Relaxed point defects in In3AlN4 (Cm)

Each is one defect in a periodic cell, named by the atoms that it adds and removes. Nearby atoms may have rearranged, and its site needn't be the most stable one. Unless it was free, the lattice is the bulk crystal's, which may come from another functional.

One interstitial Al atom (Al9In24N32), relaxed in r2SCAN with the lattice free:
65
Lattice="12.5523 0.1028 0.0293 -9.8445 -7.1158 -5.4025 -9.7331 6.8024 -5.2035" pbc="T T T"
N -14.406 -0.219 -10.125
N -5.135 0.189 -9.429
Al -11.371 -0.197 -8.426
Al -5.043 1.785 -8.411
In -8.552 -1.954 -8.074
In -2.431 -3.483 -8.025
In -14.706 -0.076 -8.037
In -8.505 1.517 -7.991
Al -5.017 -0.998 -7.925
N -9.746 -3.667 -7.542
N -9.684 -0.227 -7.528
N -3.403 1.691 -7.406
N -9.759 3.194 -7.417
N -3.351 -1.605 -7.314
N -12.938 -3.656 -7.206
N -6.466 1.525 -7.194
N -12.772 -0.19 -7.129
N -12.811 3.288 -7.079
N -6.601 -1.662 -7.018
In -0.278 -5.301 -5.883
In -6.499 -3.545 -5.887
In -6.439 3.227 -5.911
In -0.278 -1.846 -5.831
In -0.317 1.629 -5.779
In -0.077 5.07 -5.693
In -6.638 -0.007 -5.625
Al -9.997 2.936 -5.593
In -3.591 -5.274 -5.451
In -9.844 -3.668 -5.372
In 2.659 -0.113 -5.315
In -3.539 -1.751 -5.185
In -3.56 1.692 -5.225
In -3.485 5.132 -5.211
In -9.72 6.764 -5.219
N 1.598 -5.335 -4.877
N -4.649 -3.536 -4.851
N 1.565 1.669 -4.853
N -8.274 2.363 -4.884
N 1.574 -1.863 -4.786
N 2.017 4.797 -4.757
N -4.695 -0.03 -4.733
N -4.686 3.435 -4.721
N -1.75 -5.269 -4.221
N 4.577 -3.388 -4.178
N -1.672 -1.78 -4.083
N 4.457 -0.192 -4.042
N -1.701 1.69 -4.048
N -1.591 5.16 -4.05
In 4.212 4.269 -3.881
Al -1.663 -3.556 -3.172
Al 4.562 1.482 -3.166
Al 4.613 -1.781 -3.069
Al -1.607 -0.046 -3.06
Al -1.605 3.444 -3.034
In 7.49 -3.377 -2.733
In 1.145 -1.83 -2.707
In 1.218 1.716 -2.747
In 7.5 0.074 -2.615
N 6.246 1.823 -2.251
N 6.31 -1.682 -2.168
N 0.088 -0.038 -2.175
N 3.147 -1.731 -1.805
N -3.031 -0.067 -1.771
N 3.209 1.819 -1.845
In 3.297 0.047 -0.518
